Relaxed structures: MoVS2Se2

In MoVS2Se2, every V atom was replaced by Nb, Ta or Pt. Each began in the structure of MoVS2Se2, and the atoms and the lattice relaxed within its symmetry.

MoVS2Se2 (P-6m2), spin-polarized, relaxed in BEEF-vdW (VASP) (doubtful: it relaxed to a cell whose proportions differ from the given one's by over 8%):
{"group": "P-6m2", "cell": {"a": 3.269, "c": 13.442}, "sites": [["Mo", "1f", "2/3", "1/3", 0.5], ["S", "2i", "2/3", "1/3", 0.1094], ["Se", "2g", 0, 0, 0.3735], ["V", "1a", 0, 0, 0]]}

MoNbS2Se2 (P-6m2), relaxed in rVV10 (our DFT code):
{"group": "P-6m2", "cell": {"a": 3.366, "c": 12.623}, "sites": [["Mo", "1f", "2/3", "1/3", 0.5], ["Nb", "1a", 0, 0, 0], ["S", "2i", "2/3", "1/3", 0.1249], ["Se", "2g", 0, 0, 0.3668]]}

MoNbS2Se2 (P-6m2), relaxed in HSE06+D3(BJ) (our DFT code):
{"group": "P-6m2", "cell": {"a": 3.252, "c": 12.052}, "sites": [["Mo", "1f", "2/3", "1/3", 0.5], ["Nb", "1a", 0, 0, 0], ["S", "2i", "2/3", "1/3", 0.1294], ["Se", "2g", 0, 0, 0.3635]]}

MoTaS2Se2 (P-6m2), relaxed in rVV10 (our DFT code):
{"group": "P-6m2", "cell": {"a": 3.359, "c": 12.676}, "sites": [["Mo", "1f", "2/3", "1/3", 0.5], ["S", "2i", "2/3", "1/3", 0.1244], ["Se", "2g", 0, 0, 0.3672], ["Ta", "1a", 0, 0, 0]]}

MoTaS2Se2 (P-6m2), relaxed in HSE06+D3(BJ) (our DFT code):
{"group": "P-6m2", "cell": {"a": 3.254, "c": 12.113}, "sites": [["Mo", "1f", "2/3", "1/3", 0.5], ["S", "2i", "2/3", "1/3", 0.1288], ["Se", "2g", 0, 0, 0.3642], ["Ta", "1a", 0, 0, 0]]}

MoPtS2Se2 (P-6m2), relaxed in BEEF-vdW (VASP) (doubtful: it relaxed to a cell whose proportions differ from the given one's by over 8%):
{"group": "P-6m2", "cell": {"a": 3.395, "c": 13.325}, "sites": [["Mo", "1f", "2/3", "1/3", 0.5], ["Pt", "1a", 0, 0, 0], ["S", "2i", "2/3", "1/3", 0.11], ["Se", "2g", 0, 0, 0.3757]]}

MoPtS2Se2 (P-6m2), relaxed in r2SCAN+D3(BJ) (our DFT code):
{"group": "P-6m2", "cell": {"a": 3.353, "c": 12.264}, "sites": [["Mo", "1f", "2/3", "1/3", 0.5], ["Pt", "1a", 0, 0, 0], ["S", "2i", "2/3", "1/3", 0.1185], ["Se", "2g", 0, 0, 0.3664]]}

MoPtS2Se2 (P-6m2), relaxed in HSE06+D3(BJ) (our DFT code):
{"group": "P-6m2", "cell": {"a": 3.298, "c": 11.737}, "sites": [["Mo", "1f", "2/3", "1/3", 0.5], ["Pt", "1a", 0, 0, 0], ["S", "2i", "2/3", "1/3", 0.1233], ["Se", "2g", 0, 0, 0.3608]]}

MoNbS2Se2 (P-6m2), held on the lattice of MoVS2Se2, relaxed in rVV10 (our DFT code):
{"group": "P-6m2", "cell": {"a": 3.29, "c": 12.509}, "sites": [["Mo", "1f", "2/3", "1/3", 0.5], ["Nb", "1a", 0, 0, 0], ["S", "2i", "2/3", "1/3", 0.1278], ["Se", "2g", 0, 0, 0.3637]]}

MoNbS2Se2 (P-6m2), held on the lattice of MoVS2Se2, relaxed in r2SCAN+D3(BJ) (our DFT code):
{"group": "P-6m2", "cell": {"a": 3.242, "c": 12.48}, "sites": [["Mo", "1f", "2/3", "1/3", 0.5], ["Nb", "1a", 0, 0, 0], ["S", "2i", "2/3", "1/3", 0.1266], ["Se", "2g", 0, 0, 0.366]]}

MoNbS2Se2 (P-6m2), held on the lattice of MoVS2Se2, relaxed in HSE06+D3(BJ) (our DFT code):
{"group": "P-6m2", "cell": {"a": 3.185, "c": 11.995}, "sites": [["Mo", "1f", "2/3", "1/3", 0.5], ["Nb", "1a", 0, 0, 0], ["S", "2i", "2/3", "1/3", 0.1316], ["Se", "2g", 0, 0, 0.3611]]}
